Relaxed structures from a DFT study of these cases:
- the reaction O-H* + Hf(NMe2)4 → O-Hf(NMe2)3* + HNMe2 (Hf(NMe2)4 = tetrakis(dimethylamido)hafnium) at a full inhibitor layer of acetic acid (bound by AcOH + OH* → C2H3O2* + H2O; 6.7 per nm²), less one molecule per cell, on amorphous HfO2 with 6.7 OH per nm²
- the reaction [C2H3O2]* + Hf(NMe2)4 → NMe2* + [C2H3O2]Hf(NMe2)3* (Hf(NMe2)4 = tetrakis(dimethylamido)hafnium) at a full inhibitor layer of acetic acid (bound by AcOH + OH* → C2H3O2* + H2O; 6.7 per nm²), less one molecule per cell, on amorphous HfO2 with 6.7 OH per nm²
- tetrakis(dimethylamido)hafnium adsorbed on a full inhibitor layer of acetic acid (bound by AcOH + OH* → C2H3O2* + H2O; 6.7 per nm²), less one molecule per cell, on amorphous HfO2 with 6.7 OH per nm²
- tetrakis(dimethylamido)hafnium adsorbed on a full inhibitor layer of acetic acid (bound by AcOH + OH* → C2H3O2* + H2O; 6.7 per nm²) on amorphous HfO2 with 6.7 OH per nm²
- the reaction Hf(NMe2)4 → HfC8H24N4(H)* (in which the surface's O-H bond parts, with what it took from the surface in brackets; Hf(NMe2)4 = tetrakis(dimethylamido)hafnium) at a full inhibitor layer of acetic acid (bound by AcOH + OH* → C2H3O2* + H2O; 6.7 per nm²), less one molecule per cell, on amorphous HfO2 with 6.7 OH per nm²

They can include metastable forms and reference structures, such as a clean host or a free molecule. Learned potentials proposed many of the starting structures, and made any amorphous part.

A slab (C22H52Hf29N4O70), relaxed in r2SCAN+rVV10 with the first 49 atoms held:
177
Lattice="11.0452 0 0 -0.3012 10.8186 0 0 0 35" pbc="T T F"
H 3.936 6.808 6
O 4.147 7.473 6.655
H 0.503 1.544 7.021
H 2.618 3.776 7.005
O 1.034 0.885 7.479
O 1.971 3.436 7.627
H 6.892 8.544 7.691
O 1.544 9.102 7.869
O 9.528 8.735 8.066
Hf 3.057 7.979 8.209
H 4.377 10.627 8.22
O 2.018 6.307 8.3
O 4.565 9.685 8.311
O 6.901 8.257 8.61
Hf -0.088 9.996 8.559
O 10.165 4.413 8.75
Hf 2.333 1.742 8.914
O 4.261 1.958 8.916
Hf 1.026 4.792 8.981
H 6.879 6.044 8.958
O 9.872 0.572 9.287
O 6.962 5.309 9.578
O 7.571 2.533 9.751
Hf 8.725 8.243 9.782
O 1.72 0.124 9.932
Hf 5.617 9.168 10.042
O 1.548 3.061 10.13
Hf 8.717 4.309 10.109
O 3.958 7.954 10.117
Hf 5.618 2.347 10.356
O 9.403 6.454 10.389
O 10.53 9.066 10.431
O 5.564 0.263 10.567
Hf 8.797 1.012 10.78
O 7.66 9.826 10.836
O 0.983 5.385 10.872
O 5.046 4.194 10.951
O 6.887 7.56 10.973
O 9.74 2.813 11.216
Hf 6.206 5.764 11.69
O 1.466 8.172 11.661
Hf 0.733 10.249 11.7
Hf -0.152 6.857 11.828
Hf 0.517 3.438 11.92
O 7.726 4.499 11.956
O 4.279 2.079 12.061
O 6.846 1.814 12.203
Hf 3.387 7.977 12.179
O 5.192 9.052 12.168
O 9.978 0.179 12.213
O 1.001 1.499 12.325
O 4.173 6.11 12.338
O 2.8 10.156 12.548
O 10.302 5.014 12.581
Hf 5.204 0.302 12.662
Hf 4.011 3.996 12.674
O 9.397 8.089 12.783
Hf 7.395 8.687 12.772
O 2.136 3.89 13.33
O 6.76 6.831 13.457
O 6.688 10.461 13.504
Hf 7.349 3.121 13.69
O 5.599 4.126 13.744
O 0.402 9.892 13.684
Hf 10.726 1.056 13.933
O 0.427 6.816 13.911
O 8.778 1.717 14.225
O -0.082 3.102 14.237
O 2.999 8.086 14.235
O 4.31 0.358 14.53
Hf 10.226 5.085 14.554
Hf 2.205 10.049 14.627
O 8.246 4.645 14.782
Hf 10.122 8.603 14.87
O 7.927 8.746 14.86
O 1.567 1.174 15.023
Hf 7.934 0.123 15.22
O 6.485 1.819 15.258
Hf 1.779 3.198 15.268
O 9.628 10.564 15.282
Hf 7.407 6.645 15.376
O 9.419 6.737 15.406
Hf 1.852 6.839 15.408
O 3.35 5.454 15.519
O 0.801 4.995 15.779
O 0.982 8.666 15.77
O 3.79 2.854 16.029
O 5.608 7.857 15.998
O 5.814 10.058 16.203
Hf 4.906 1.176 16.267
O 6.237 5.231 16.498
C 5.587 8.883 16.697
O 3.017 10.361 16.66
Hf 4.312 4.643 16.99
H 6.843 4.743 17.077
O 9.646 8.685 17.105
O 8.21 0.613 17.293
O 1.159 2.707 17.276
H 8.871 4.944 17.366
O 7.83 7.387 17.379
O 2.013 7.064 17.581
H 0.732 0.118 17.726
C 2.82 0.085 17.74
H 9.709 3.449 17.762
C 8.776 8.131 17.812
O 6.196 1.218 18.034
H 1.091 9.358 18.055
C 7.416 0.94 18.221
O 3.49 1.011 18.23
C 8.984 4.182 18.155
C 5.289 8.833 18.162
C 1.677 3.216 18.307
H 8.029 3.669 18.286
O 2.644 4.03 18.261
O 3.954 6.245 18.291
H 4.211 8.933 18.294
C 1.226 10.416 18.273
H 10.363 6.41 18.368
C 2.843 6.828 18.492
O 5.428 3.771 18.556
H 0.342 5.035 18.597
H 5.604 7.883 18.574
H 5.752 9.67 18.677
C 10.593 5.609 19.086
C 8.794 8.35 19.297
H 1.134 10.649 19.332
N 9.43 4.798 19.388
H 0.11 2.461 19.54
C 7.969 0.983 19.608
C 1.131 2.821 19.643
H 7.885 8.877 19.595
H 9.671 8.916 19.603
H 8.726 0.212 19.726
H 8.456 1.948 19.768
C 5.682 3.548 19.791
H 8.765 7.384 19.804
H 6.366 6.341 19.88
C 2.54 7.252 19.892
H 1.647 7.87 19.941
H 1.763 2.022 20.036
H -0.052 6.061 19.994
H 4.268 2.048 20.253
H 1.166 3.657 20.339
O 6.81 3.743 20.272
H 3.402 7.765 20.32
H 7.187 0.899 20.359
H 2.385 6.348 20.488
H 3.716 3.68 20.57
C 4.578 3.017 20.65
C 6.111 6.549 20.924
H 5.955 7.64 21.017
H 5.132 6.075 21.12
Hf 8.572 4.668 21.29
H 10.56 1.935 21.656
H 4.902 2.927 21.684
N 7.141 6.082 21.81
H -0.089 7.594 21.872
H 9.282 0.826 22.175
H 9.204 7.625 22.159
N 8.808 2.883 22.292
H 1.108 5.414 22.26
N 10.054 5.716 22.29
C 9.751 1.804 22.377
C 10.136 7.148 22.465
H 0.14 4.003 22.734
C 0.203 5.09 22.806
H 7.122 1.805 23.005
C 7.716 2.709 23.224
H 7.019 3.559 23.181
C 6.878 6.456 23.179
H 6.811 7.55 23.3
H 10.207 1.729 23.379
H 10.334 7.415 23.515
H 5.926 6.04 23.552
H 7.678 6.103 23.834
H 0.375 5.345 23.864
H 8.063 2.63 24.267

A slab (C14H28Hf28O70), relaxed in r2SCAN+rVV10 with the first 49 atoms held:
140
Lattice="11.0452 0 0 -0.3012 10.8186 0 0 0 30" pbc="T T F"
H 3.936 6.808 6
O 4.147 7.473 6.655
H 0.503 1.544 7.021
H 2.618 3.776 7.005
O 1.034 0.885 7.479
O 1.971 3.436 7.627
H 6.892 8.544 7.691
O 1.544 9.102 7.87
O 9.528 8.735 8.066
Hf 3.057 7.979 8.209
H 4.377 10.627 8.22
O 2.018 6.307 8.3
O 4.565 9.685 8.312
O 6.901 8.257 8.61
Hf -0.088 9.996 8.559
O 10.165 4.413 8.75
Hf 2.333 1.742 8.914
O 4.261 1.958 8.916
Hf 1.026 4.792 8.981
H 6.879 6.044 8.958
O 9.872 0.572 9.287
O 6.962 5.309 9.578
O 7.571 2.533 9.751
Hf 8.725 8.243 9.782
O 1.72 0.124 9.932
Hf 5.617 9.168 10.042
O 1.548 3.061 10.13
Hf 8.717 4.309 10.109
O 3.958 7.954 10.117
Hf 5.618 2.347 10.356
O 9.403 6.454 10.389
O 10.53 9.066 10.431
O 5.564 0.263 10.567
Hf 8.797 1.012 10.78
O 7.66 9.826 10.836
O 0.983 5.385 10.872
O 5.046 4.194 10.951
O 6.887 7.56 10.973
O 9.74 2.813 11.216
Hf 6.206 5.764 11.69
O 1.466 8.172 11.661
Hf 0.733 10.249 11.7
Hf -0.152 6.857 11.828
Hf 0.517 3.438 11.92
O 7.726 4.499 11.956
O 4.279 2.079 12.061
O 6.846 1.814 12.203
Hf 3.387 7.977 12.179
O 5.192 9.052 12.168
O 9.975 0.158 12.206
O 0.998 1.486 12.326
O 4.183 6.108 12.338
O 10.296 5.02 12.572
O 2.814 10.171 12.556
Hf 5.183 0.3 12.68
Hf 4.018 3.993 12.702
O 9.402 8.09 12.787
Hf 7.394 8.682 12.773
O 2.12 3.873 13.287
O 6.78 6.814 13.455
O 6.684 10.451 13.507
Hf 7.371 3.116 13.682
O 0.417 9.88 13.684
O 5.611 4.092 13.791
Hf 10.702 1.031 13.917
O 0.451 6.821 13.888
O 8.766 1.689 14.221
O 10.933 3.087 14.189
O 3.023 8.124 14.225
Hf 10.255 5.083 14.54
O 4.318 0.408 14.565
Hf 2.234 10.075 14.639
O 8.282 4.631 14.787
Hf 10.142 8.607 14.86
O 7.943 8.731 14.867
O 1.512 1.132 15.039
Hf 7.921 0.1 15.229
Hf 1.741 3.136 15.21
O 6.531 1.798 15.333
O 3.426 5.526 15.253
O 9.627 10.549 15.288
Hf 7.449 6.627 15.371
O 9.46 6.73 15.389
Hf 1.877 6.853 15.357
O 0.855 4.992 15.737
O 3.72 2.847 15.776
O 1.013 8.661 15.771
O 5.661 7.814 15.986
O 5.773 10.017 16.16
Hf 4.937 1.249 16.351
O 6.306 5.228 16.499
Hf 4.345 4.644 16.675
C 5.65 8.846 16.683
O 3.038 10.402 16.703
H 6.899 4.627 17.002
O 9.732 8.611 17.122
O 1.086 2.74 17.24
O 8.241 0.452 17.329
O 7.935 7.289 17.404
O 2.184 7.013 17.532
H 0.704 0.097 17.62
C 2.792 0.139 17.749
O 5.293 3.102 17.776
C 8.946 7.941 17.823
O 2.656 4.109 18.012
H 1.091 9.392 18.101
O 6.212 0.84 18.171
C 1.661 3.35 18.179
O 4.125 6.127 18.166
C 5.53 8.76 18.175
C 1.183 10.468 18.246
C 7.45 0.653 18.292
O 3.421 1.089 18.25
C 3.034 6.733 18.408
H 5.484 7.727 18.489
H 4.67 9.337 18.518
O 7.284 3.691 18.577
H 6.414 9.223 18.61
C 6.14 3.315 18.772
C 9.194 7.869 19.31
H 1.032 10.781 19.277
H 0.247 2.558 19.577
C 1.137 3.182 19.573
H 9.47 6.841 19.559
H 9.991 8.547 19.607
H 8.921 0.028 19.713
C 8.048 0.677 19.67
C 2.769 7.119 19.83
H 8.373 1.703 19.862
H 1.918 7.79 19.908
H 8.276 8.09 19.856
H 0.905 4.161 19.994
C 5.538 3.132 20.132
H 5.004 2.183 20.164
H 1.92 2.729 20.182
H 4.799 3.926 20.276
H 3.662 7.567 20.266
H 7.31 0.403 20.423
H 2.564 6.201 20.387
H 6.298 3.197 20.908

A slab (C14H28Hf28O70), relaxed in r2SCAN+rVV10 with the first 49 atoms held:
140
Lattice="11.0452 0 0 -0.3012 10.8186 0 0 0 30" pbc="T T F"
H 3.936 6.808 6
O 4.147 7.473 6.655
H 0.503 1.544 7.021
H 2.618 3.776 7.005
O 1.034 0.885 7.479
O 1.971 3.436 7.627
H 6.892 8.544 7.691
O 1.544 9.102 7.87
O 9.528 8.735 8.066
Hf 3.057 7.979 8.209
H 4.377 10.627 8.22
O 2.018 6.307 8.3
O 4.565 9.685 8.312
O 6.901 8.257 8.61
Hf -0.088 9.996 8.559
O 10.165 4.413 8.75
Hf 2.333 1.742 8.914
O 4.261 1.958 8.916
Hf 1.026 4.792 8.981
H 6.879 6.044 8.958
O 9.872 0.572 9.287
O 6.962 5.309 9.578
O 7.571 2.533 9.751
Hf 8.725 8.243 9.782
O 1.72 0.124 9.932
Hf 5.617 9.168 10.042
O 1.548 3.061 10.13
Hf 8.717 4.309 10.109
O 3.958 7.954 10.117
Hf 5.618 2.347 10.356
O 9.403 6.454 10.389
O 10.53 9.066 10.431
O 5.564 0.263 10.567
Hf 8.797 1.012 10.78
O 7.66 9.826 10.836
O 0.983 5.385 10.872
O 5.046 4.194 10.951
O 6.887 7.56 10.973
O 9.74 2.813 11.216
Hf 6.206 5.764 11.69
O 1.466 8.172 11.661
Hf 0.733 10.249 11.7
Hf -0.152 6.857 11.828
Hf 0.517 3.438 11.92
O 7.726 4.499 11.956
O 4.279 2.079 12.061
O 6.846 1.814 12.203
Hf 3.387 7.977 12.179
O 5.192 9.052 12.168
O 9.976 0.176 12.215
O 1 1.495 12.327
O 4.173 6.111 12.334
O 2.8 10.161 12.548
O 10.299 5.015 12.574
Hf 5.199 0.302 12.662
Hf 4.012 3.999 12.677
O 9.395 8.093 12.784
Hf 7.392 8.681 12.78
O 2.133 3.883 13.323
O 6.76 6.823 13.467
O 6.682 10.456 13.508
Hf 7.347 3.114 13.694
O 5.604 4.129 13.741
O 0.402 9.894 13.685
Hf 10.722 1.05 13.934
O 0.43 6.821 13.899
O 8.776 1.705 14.224
O 10.958 3.097 14.223
O 3.006 8.103 14.229
O 4.303 0.371 14.534
Hf 10.229 5.08 14.543
Hf 2.209 10.05 14.631
O 8.256 4.629 14.791
Hf 10.119 8.604 14.861
O 7.93 8.745 14.87
O 1.561 1.171 15.038
Hf 7.93 0.118 15.222
O 6.481 1.816 15.252
Hf 1.774 3.19 15.258
O 9.63 10.559 15.299
O 3.375 5.504 15.439
Hf 7.409 6.602 15.387
O 9.421 6.73 15.379
Hf 1.85 6.845 15.387
O 0.81 4.999 15.757
O 0.989 8.674 15.762
O 3.78 2.885 16.003
O 5.663 7.859 16.063
O 5.806 10.066 16.214
Hf 4.894 1.2 16.264
O 6.245 5.201 16.507
C 5.675 8.893 16.746
O 3.033 10.363 16.685
Hf 4.308 4.696 16.934
O 9.7 8.609 17.121
H 6.849 4.726 17.16
O 8.203 0.628 17.292
O 1.077 2.748 17.264
O 7.919 7.264 17.408
H 0.725 0.14 17.644
O 1.943 7.035 17.571
C 2.812 0.135 17.73
C 8.925 7.927 17.824
O 6.185 1.233 18.034
O 2.535 4.182 18.13
H 1.085 9.418 18.114
C 7.407 0.975 18.208
O 3.463 1.086 18.199
C 1.564 3.384 18.237
O 3.965 6.357 18.206
C 5.574 8.868 18.242
C 1.204 10.491 18.254
C 2.823 6.856 18.445
O 7.447 4.101 18.547
O 5.241 3.793 18.612
H 5.538 7.854 18.615
H 4.702 9.443 18.561
H 6.449 9.385 18.641
C 6.392 3.925 19.173
C 9.183 7.855 19.308
H 1.081 10.808 19.288
H 9.517 6.84 19.541
C 7.976 1.062 19.593
H 0.209 2.416 19.584
C 0.949 3.211 19.591
H 9.946 8.571 19.607
H 8.697 0.258 19.743
H 8.51 2.012 19.669
H 0.466 4.15 19.872
C 2.531 7.25 19.861
H 8.259 8.017 19.864
H 1.527 7.653 19.96
H 3.267 7.987 20.19
H 7.192 1.034 20.346
H 1.734 3.008 20.32
H 2.654 6.369 20.494
C 6.375 3.888 20.679
H 5.781 3.042 21.024
H 5.875 4.794 21.031
H 7.382 3.851 21.088

A slab (C22H52Hf29N4O70), relaxed in r2SCAN+rVV10 with the first 49 atoms held:
177
Lattice="11.0452 0 0 -0.3012 10.8186 0 0 0 35" pbc="T T F"
H 3.936 6.808 6
O 4.147 7.473 6.655
H 0.503 1.544 7.021
H 2.618 3.776 7.005
O 1.034 0.885 7.479
O 1.971 3.436 7.627
H 6.892 8.544 7.691
O 1.544 9.102 7.869
O 9.528 8.735 8.066
Hf 3.057 7.979 8.209
H 4.377 10.627 8.22
O 2.018 6.307 8.3
O 4.565 9.685 8.311
O 6.901 8.257 8.61
Hf -0.088 9.996 8.559
O 10.165 4.413 8.75
Hf 2.333 1.742 8.914
O 4.261 1.958 8.916
Hf 1.026 4.792 8.981
H 6.879 6.044 8.958
O 9.872 0.572 9.287
O 6.962 5.309 9.578
O 7.571 2.533 9.751
Hf 8.725 8.243 9.782
O 1.72 0.124 9.932
Hf 5.617 9.168 10.042
O 1.548 3.061 10.13
Hf 8.717 4.309 10.109
O 3.958 7.954 10.117
Hf 5.618 2.347 10.356
O 9.403 6.454 10.389
O 10.53 9.066 10.431
O 5.564 0.263 10.567
Hf 8.797 1.012 10.78
O 7.66 9.826 10.836
O 0.983 5.385 10.872
O 5.046 4.194 10.951
O 6.887 7.56 10.973
O 9.74 2.813 11.216
Hf 6.206 5.764 11.69
O 1.466 8.172 11.661
Hf 0.733 10.249 11.7
Hf -0.152 6.857 11.828
Hf 0.517 3.438 11.92
O 7.726 4.499 11.956
O 4.279 2.079 12.061
O 6.846 1.814 12.203
Hf 3.387 7.977 12.179
O 5.192 9.052 12.168
O 9.963 0.16 12.204
O 0.995 1.489 12.32
O 4.179 6.105 12.363
O 10.296 5.033 12.566
O 2.818 10.164 12.554
Hf 5.188 0.302 12.679
Hf 4.021 3.978 12.676
O 9.4 8.083 12.779
Hf 7.402 8.678 12.767
O 2.149 3.884 13.34
O 6.804 6.808 13.44
O 6.677 10.444 13.517
Hf 7.362 3.126 13.671
O 0.4 9.874 13.678
O 5.59 4.096 13.779
Hf 10.665 1.034 13.911
O 0.426 6.848 13.927
O 10.89 3.098 14.132
O 2.996 8.107 14.242
O 8.738 1.7 14.258
O 4.268 0.513 14.535
Hf 10.261 5.113 14.53
Hf 2.219 10.078 14.631
O 8.26 4.666 14.759
O 7.966 8.728 14.849
Hf 10.145 8.607 14.876
O 1.468 1.107 15.019
Hf 7.875 0.093 15.249
Hf 1.694 3.093 15.217
O 6.496 1.796 15.264
O 9.592 10.562 15.285
Hf 7.446 6.674 15.378
O 9.464 6.731 15.468
Hf 1.856 6.887 15.508
O 0.918 4.963 15.663
O 5.667 7.818 15.786
O 1.038 8.735 15.797
O 3.507 2.982 16.093
O 5.725 10.006 16.15
Hf 4.841 1.408 16.286
O 3.46 5.967 16.267
C 5.43 8.81 16.504
O 6.397 5.342 16.708
O 3.003 10.583 16.678
H 8.287 2.874 16.872
O 0.626 2.682 17.087
C 6.626 4.174 17.12
O 9.687 8.743 17.094
O 5.625 3.407 17.291
O 8.061 0.477 17.401
H 8.71 4.521 17.411
O 7.81 7.534 17.389
C 7.986 3.713 17.497
O 1.064 6.879 17.547
H 0.667 0.067 17.703
Hf 3.811 4.667 17.651
H 3.753 8.247 17.681
C 2.759 0.26 17.757
C 8.745 8.305 17.784
C 4.783 8.572 17.833
O 5.982 0.947 18.083
H 1.171 9.406 18.103
C 0.975 3.147 18.197
C 7.208 0.761 18.295
O 3.326 1.237 18.266
H 5.299 7.73 18.295
C 1.203 10.479 18.282
O 2.039 3.81 18.382
H 7.929 3.377 18.535
H 4.803 9.457 18.465
C 1.525 6.654 18.692
O 2.696 6.244 18.924
H 10.167 2.539 19.066
C 8.672 8.733 19.227
O 4.891 4.935 19.261
H 1.078 10.737 19.334
C 0.093 2.91 19.383
H 9.384 9.529 19.428
H 7.485 5.899 19.515
H 7.658 9.062 19.452
H 10.638 6.635 19.585
C 7.66 0.932 19.716
H 8.994 5.009 19.731
H 8.732 0.789 19.822
C 0.609 6.908 19.859
H 8.877 7.885 19.878
H 0.568 2.173 20.035
H -0.01 3.828 19.963
H 7.367 1.932 20.05
H 0.607 7.977 20.087
C 8.117 5.41 20.263
H 7.124 0.228 20.354
H 5.821 7.417 20.419
H 2.696 1.926 20.492
H 3.636 6.479 20.484
H 0.93 6.359 20.742
H 2.63 3.65 20.826
N 7.397 4.389 20.983
H 8.505 6.181 20.954
H 4.66 8.563 21.119
C 2.975 2.69 21.23
Hf 5.347 4.48 21.193
H 4.743 0.635 21.29
C 5.153 7.594 21.264
H 9.03 3.102 21.387
N 4.179 6.498 21.357
N 4.4 2.708 21.456
C 8.272 3.705 21.911
C 4.88 1.468 22.001
H 5.944 1.534 22.238
H 2.416 2.497 22.163
H 5.739 7.637 22.183
H 2.697 7.619 22.392
C 3.273 6.69 22.493
H 7.703 3.043 22.566
H 8.818 4.413 22.557
H 2.581 5.849 22.56
H 4.351 1.198 22.93
H 7.213 6.048 23.149
N 5.581 4.732 23.294
H 3.852 6.723 23.414
H 3.997 3.493 23.891
C 6.526 5.64 23.896
C 4.731 4.177 24.321
H 6.04 6.496 24.405
H 7.14 5.144 24.668
H 4.177 4.951 24.885
H 5.313 3.617 25.073

A slab (C20H45Hf29N3O70), relaxed in r2SCAN+rVV10 with the first 49 atoms held:
167
Lattice="11.0452 0 0 -0.3012 10.8186 0 0 0 35" pbc="T T F"
H 3.936 6.808 6
O 4.147 7.473 6.655
H 0.503 1.544 7.021
H 2.618 3.776 7.005
O 1.034 0.885 7.479
O 1.971 3.436 7.627
H 6.892 8.544 7.691
O 1.544 9.102 7.869
O 9.528 8.735 8.066
Hf 3.057 7.979 8.209
H 4.377 10.627 8.22
O 2.018 6.307 8.3
O 4.565 9.685 8.311
O 6.901 8.257 8.61
Hf -0.088 9.996 8.559
O 10.165 4.413 8.75
Hf 2.333 1.742 8.914
O 4.261 1.958 8.916
Hf 1.026 4.792 8.981
H 6.879 6.044 8.958
O 9.872 0.572 9.287
O 6.962 5.309 9.578
O 7.571 2.533 9.751
Hf 8.725 8.243 9.782
O 1.72 0.124 9.932
Hf 5.617 9.168 10.042
O 1.548 3.061 10.13
Hf 8.717 4.309 10.109
O 3.958 7.954 10.117
Hf 5.618 2.347 10.356
O 9.403 6.454 10.389
O 10.53 9.066 10.431
O 5.564 0.263 10.567
Hf 8.797 1.012 10.78
O 7.66 9.826 10.836
O 0.983 5.385 10.872
O 5.046 4.194 10.951
O 6.887 7.56 10.973
O 9.74 2.813 11.216
Hf 6.206 5.764 11.69
O 1.466 8.172 11.661
Hf 0.733 10.249 11.7
Hf -0.152 6.857 11.828
Hf 0.517 3.438 11.92
O 7.726 4.499 11.956
O 4.279 2.079 12.061
O 6.846 1.814 12.203
Hf 3.387 7.977 12.179
O 5.192 9.052 12.168
O 9.959 0.168 12.214
O 0.99 1.49 12.324
O 4.175 6.108 12.347
O 2.802 10.168 12.544
O 10.292 5.019 12.558
Hf 5.186 0.299 12.669
Hf 4.018 3.991 12.695
O 9.401 8.084 12.789
Hf 7.399 8.688 12.765
O 2.138 3.879 13.343
O 6.782 6.823 13.443
O 6.684 10.455 13.51
Hf 7.363 3.125 13.665
O 0.398 9.88 13.686
O 5.615 4.116 13.758
Hf 10.685 1.047 13.923
O 0.442 6.811 13.9
O 10.923 3.1 14.182
O 2.996 8.128 14.23
O 8.75 1.712 14.264
O 4.289 0.402 14.535
Hf 10.252 5.096 14.524
Hf 2.205 10.054 14.638
O 8.262 4.669 14.75
Hf 10.135 8.61 14.873
O 7.939 8.719 14.855
O 1.492 1.141 15.037
Hf 7.888 0.1 15.248
O 6.488 1.802 15.295
Hf 1.743 3.13 15.26
O 9.596 10.559 15.279
Hf 7.445 6.672 15.36
Hf 1.872 6.839 15.416
O 9.466 6.733 15.45
O 3.48 5.64 15.576
O 0.842 4.968 15.734
O 0.984 8.663 15.794
O 5.651 7.755 15.941
O 3.677 2.882 15.96
O 5.757 9.968 16.136
Hf 4.857 1.254 16.283
O 6.35 5.179 16.567
C 5.459 8.805 16.599
O 2.986 10.453 16.668
H 8.547 3.142 16.92
Hf 4.134 4.739 17.15
O 9.601 8.753 17.103
O 0.945 2.705 17.27
C 6.739 4.165 17.251
O 8.106 0.542 17.362
O 7.828 7.402 17.396
H 8.754 4.826 17.471
O 2.03 6.842 17.536
C 8.164 3.919 17.586
H 0.39 10.664 17.644
C 2.766 0.173 17.744
O 5.824 3.399 17.662
H 10.503 6.69 17.783
C 8.703 8.237 17.804
H 3.94 8.159 17.939
C 4.891 8.691 17.971
O 6.026 0.889 18.091
O 3.368 1.157 18.201
O 2.492 3.993 18.198
C 7.266 0.801 18.277
C 1.498 3.205 18.282
H -0.02 5.096 18.255
H 1.29 9.33 18.314
C 1.223 10.417 18.31
H 5.568 8.039 18.528
H 4.786 9.647 18.47
H 8.231 3.557 18.61
C -0.011 6.144 18.559
C 1.416 6.596 18.628
O 4.507 5.777 18.713
C 8.622 8.612 19.257
H 1.039 10.81 19.306
H 6.946 5.605 19.455
H 10.552 6.24 19.528
H 7.638 9.037 19.461
H 9.402 9.321 19.524
H -0.007 2.488 19.626
C 7.764 1.037 19.671
H 8.85 1.027 19.713
C 0.999 2.901 19.653
O 1.971 6.695 19.739
H 8.695 7.714 19.87
H 7.364 1.987 20.03
H 1.684 2.169 20.089
H 7.36 0.27 20.334
H 1.066 3.795 20.274
C 7.083 5.394 20.517
H 7.348 4.326 20.638
Hf 4.01 6.245 20.593
H 3.011 9.996 20.682
H 7.966 5.959 20.864
H 5.392 9.815 20.851
H 1.978 8.617 21.105
N 4.047 8.226 21.206
N 5.902 5.743 21.253
C 2.915 9.119 21.346
H 6.134 8.303 21.433
C 5.259 8.948 21.526
H 4.38 3.372 21.661
N 2.996 4.94 21.836
H 2.741 2.852 22.093
C 3.493 3.645 22.239
H 1.439 6.28 22.279
H 0.992 4.575 22.44
H 2.837 9.514 22.372
H 5.238 9.356 22.55
C 1.813 5.3 22.584
C 6.147 5.676 22.68
H 6.474 4.67 22.992
H 6.933 6.382 22.993
H 5.24 5.917 23.242
H 3.766 3.62 23.307
H 2.008 5.336 23.668
